Relaxed structures: Cmcm TiSi2(001) on P4/nbm BaAl2Te4(100)

5 cells of TiSi2(001) on 2 of BaAl2Te4(100), with [5-10] along [01-1]; the film is strained by −0.5% and −3.0% in the plane and +1.3% along its normal. The learned potential PET-MAD placed the film on the substrate, for up to three pairs of terminations. DFT then relaxed up to 6 Å on each side of the interface, with the rest of the substrate held and the rest of the film rigid, and the same atoms of each slab alone.

The interface (20 Al, 10 Ba, 70 Si, 40 Te and 35 Ti atoms), relaxed in r2SCAN+rVV10:
175
Lattice="6.7176 8.5429 0 -6.7176 8.5429 0 0 0 48" pbc="T T F"
Te 1.679 2.79 7.364
Te -1.676 5.761 7.364
Te 1.679 11.333 7.364
Te -1.676 14.304 7.364
Al -0.001 4.273 8.724
Al -0.001 12.816 8.724
Al -3.358 4.275 8.751
Al 3.36 4.275 8.751
Ba -0.002 8.543 8.973
Ba 6.716 8.543 8.973
Te -1.681 2.844 10.208
Te 1.68 5.702 10.208
Te -1.681 11.387 10.208
Te 1.68 14.245 10.208
Te -1.692 7.101 11.673
Te 5.026 7.101 11.673
Te -5.024 9.986 11.676
Te 1.693 9.986 11.676
Al 0 0 13.098
Ba 0 4.271 13.098
Al -3.359 8.543 13.098
Al 0 8.543 13.098
Al 3.359 8.543 13.098
Ba 0 12.814 13.098
Te -5.028 7.107 14.534
Te 1.69 7.107 14.534
Te -1.69 9.979 14.534
Te 5.028 9.979 14.534
Te 1.69 2.836 15.934
Te -1.69 5.707 15.934
Te 1.69 11.379 15.934
Te -1.69 14.25 15.934
Ba 0 0 17.37
Al -3.359 4.271 17.37
Al 0 4.271 17.37
Al 3.359 4.271 17.37
Ba 0 8.543 17.37
Al 0 12.814 17.37
Te -1.69 2.836 18.805
Te 1.69 5.707 18.805
Te -1.69 11.379 18.805
Te 1.69 14.25 18.805
Te -1.69 7.107 20.205
Te 5.028 7.107 20.205
Te -5.028 9.979 20.205
Te 1.69 9.979 20.205
Al 0 0 21.641
Ba 0 4.271 21.641
Al -3.359 8.543 21.641
Al 0 8.543 21.641
Al 3.359 8.543 21.641
Ba 0 12.814 21.641
Te -5.037 7.126 23.087
Te 1.683 7.132 23.111
Te -1.683 9.944 23.109
Te 5.037 9.969 23.079
Te 1.656 11.284 24.349
Te -1.639 5.755 24.39
Te -1.678 14.344 24.355
Te 1.684 2.756 24.454
Al 3.365 12.767 25.643
Al -3.278 12.788 25.729
Al 0.056 12.879 25.716
Al -0.076 4.18 25.821
Ba 6.629 8.521 26.013
Ba -0.052 8.48 26.094
Te 1.814 14.348 27.038
Te -1.818 2.749 27.147
Te -1.565 11.46 27.177
Te 1.699 5.448 27.336
Si -0.316 8.929 29.742
Si -0.318 15.819 29.704
Si -0.204 2.125 29.774
Si -0.566 5.551 29.776
Si -2.88 7.257 29.846
Si 3.747 8.902 29.844
Si -0.207 12.341 29.784
Si -2.928 3.866 29.885
Ti 1.75 3.86 29.859
Si 3.836 5.585 29.9
Ti 1.746 7.199 29.877
Si -2.974 10.62 29.885
Ti 1.771 14.038 29.866
Ti -4.952 8.956 29.968
Ti 1.755 10.66 29.968
Si 1.046 5.531 31.591
Si -3.009 5.551 31.627
Si -5.609 7.221 31.616
Si 3.702 7.248 31.617
Si -2.99 8.933 31.631
Si 1.123 8.924 31.633
Ti 5.743 8.966 31.638
Si 3.742 10.648 31.582
Ti -0.974 10.664 31.64
Si -2.995 12.37 31.579
Ti -0.964 14.058 31.625
Si 1.181 2.135 31.672
Ti -0.984 3.803 31.666
Ti -0.989 7.249 31.709
Si 1.184 12.379 31.687
Si -2.963 3.814 33.444
Si 3.758 5.524 33.445
Si 3.761 8.951 33.445
Si -2.962 10.664 33.44
Si -0.401 15.782 33.446
Si -0.391 2.107 33.46
Ti 1.755 3.836 33.463
Si -0.397 5.525 33.469
Si -2.964 7.237 33.462
Ti 1.756 7.233 33.455
Ti -4.963 8.942 33.456
Si -0.397 8.957 33.464
Ti 1.76 10.649 33.458
Si -0.396 12.365 33.457
Ti 1.749 14.084 33.483
Si 1.155 2.12 35.26
Ti -1.01 3.819 35.26
Si -3.002 5.525 35.259
Si 1.155 5.538 35.26
Si -5.563 7.246 35.26
Ti -1.01 7.236 35.26
Si 3.715 7.234 35.259
Si -3.002 8.942 35.259
Ti 5.708 8.945 35.26
Si 1.155 8.955 35.26
Ti -1.01 10.653 35.26
Si 3.715 10.651 35.259
Si -3.002 12.359 35.259
Si 1.155 12.372 35.26
Ti -1.01 14.071 35.26
Si -0.421 2.112 37.033
Si -2.965 3.821 37.036
Ti 1.771 3.822 37.018
Si -0.421 5.529 37.033
Si 3.753 5.529 37.036
Si -2.965 7.238 37.036
Ti 1.771 7.239 37.018
Ti -4.946 8.948 37.018
Si -0.421 8.946 37.033
Si 3.753 8.946 37.036
Si -2.965 10.655 37.036
Ti 1.771 10.656 37.018
Si -0.421 12.363 37.033
Ti 1.771 14.073 37.018
Si -0.421 15.781 37.033
Si 1.142 2.113 38.816
Ti -0.991 3.82 38.826
Si 1.142 5.53 38.816
Si -5.576 7.239 38.816
Ti -0.991 7.237 38.826
Si 1.142 8.947 38.816
Ti 5.727 8.945 38.826
Ti -0.991 10.654 38.826
Si 1.142 12.364 38.816
Ti -0.991 14.071 38.826
Si -2.993 5.53 38.865
Si 3.725 7.238 38.865
Si -2.993 8.947 38.865
Si 3.725 10.656 38.865
Si -2.993 12.364 38.865
Ti 1.763 3.82 40.55
Ti 1.763 7.237 40.55
Ti -4.954 8.945 40.55
Ti 1.763 10.654 40.55
Ti 1.763 14.071 40.55
Si -2.929 3.822 40.612
Si 3.788 5.531 40.612
Si -2.929 7.239 40.612
Si 3.788 8.948 40.612
Si -2.929 10.657 40.612
Si -0.245 2.112 40.738
Si -0.245 5.529 40.738
Si -0.245 8.947 40.738
Si -0.245 12.364 40.738
Si -0.245 15.781 40.738

The strained slab of Cmcm TiSi2(001) alone (70 Si and 35 Ti atoms), relaxed in r2SCAN+rVV10:
105
Lattice="6.7176 8.5429 0 -6.7176 8.5429 0 0 0 24" pbc="T T F"
Si -0.261 2.091 6.495
Si -0.261 5.508 6.495
Si -0.261 8.925 6.495
Si -0.261 12.342 6.495
Si -0.261 15.759 6.495
Si -2.944 3.799 6.594
Si 3.774 5.507 6.595
Si -2.943 7.216 6.594
Si 3.774 8.925 6.595
Si -2.944 10.633 6.594
Ti 1.756 3.799 6.676
Ti 1.756 7.217 6.676
Ti -4.962 8.925 6.676
Ti 1.756 10.634 6.676
Ti 1.756 14.051 6.676
Si -2.983 5.507 8.334
Si 3.735 7.216 8.334
Si -2.983 8.925 8.335
Si 3.735 10.633 8.334
Si -2.983 12.342 8.334
Si 1.137 2.091 8.398
Ti -0.97 3.799 8.396
Si 1.136 5.508 8.398
Si -5.581 7.217 8.398
Ti -0.97 7.216 8.395
Si 1.137 8.925 8.398
Ti 5.748 8.925 8.396
Ti -0.97 10.633 8.395
Si 1.137 12.343 8.398
Ti -0.97 14.05 8.396
Si -0.396 2.09 10.202
Si -2.948 3.798 10.184
Ti 1.765 3.801 10.207
Si -0.396 5.507 10.202
Si 3.769 5.506 10.183
Si -2.948 7.215 10.184
Ti 1.765 7.218 10.207
Ti -4.953 8.926 10.207
Si -0.396 8.924 10.202
Si 3.769 8.923 10.183
Si -2.948 10.632 10.184
Ti 1.765 10.635 10.207
Si -0.396 12.341 10.202
Ti 1.765 14.052 10.207
Si -0.396 15.758 10.202
Si 1.164 2.098 12.001
Ti -1.001 3.797 12.001
Si -2.993 5.503 12.001
Si 1.164 5.515 12.001
Si -5.554 7.224 12.001
Ti -1.001 7.214 12.001
Si 3.724 7.211 12.001
Si -2.993 8.92 12.001
Si 1.164 8.932 12.001
Ti 5.717 8.922 12.001
Ti -1.001 10.631 12.001
Si 3.724 10.628 12.001
Si -2.993 12.337 12.001
Si 1.164 12.349 12.001
Ti -1.001 14.048 12.001
Si -0.412 2.089 13.775
Si -2.956 3.798 13.777
Ti 1.78 3.799 13.76
Si -0.412 5.506 13.775
Si 3.762 5.507 13.777
Si -2.956 7.215 13.777
Ti 1.78 7.216 13.76
Ti -4.937 8.925 13.76
Si -0.412 8.924 13.775
Si 3.762 8.924 13.777
Si -2.956 10.632 13.777
Ti 1.78 10.634 13.76
Si -0.412 12.341 13.775
Ti 1.78 14.051 13.76
Si -0.412 15.758 13.775
Si 1.151 2.09 15.558
Ti -0.981 3.797 15.568
Si -2.983 5.507 15.607
Si 1.151 5.508 15.558
Si -5.567 7.216 15.558
Ti -0.981 7.214 15.568
Si 3.734 7.216 15.607
Si -2.983 8.924 15.607
Si 1.151 8.925 15.558
Ti 5.736 8.923 15.568
Ti -0.981 10.631 15.568
Si 3.734 10.633 15.607
Si -2.983 12.342 15.607
Si 1.151 12.342 15.558
Ti -0.981 14.048 15.568
Ti 1.773 3.797 17.291
Ti 1.773 7.214 17.291
Ti -4.945 8.923 17.291
Ti 1.773 10.631 17.291
Ti 1.772 14.049 17.291
Si -2.92 3.8 17.354
Si 3.797 5.508 17.354
Si -2.92 7.217 17.354
Si 3.797 8.925 17.354
Si -2.92 10.634 17.354
Si -0.236 2.09 17.48
Si -0.236 5.507 17.48
Si -0.236 8.924 17.48
Si -0.236 12.341 17.48
Si -0.236 15.758 17.48
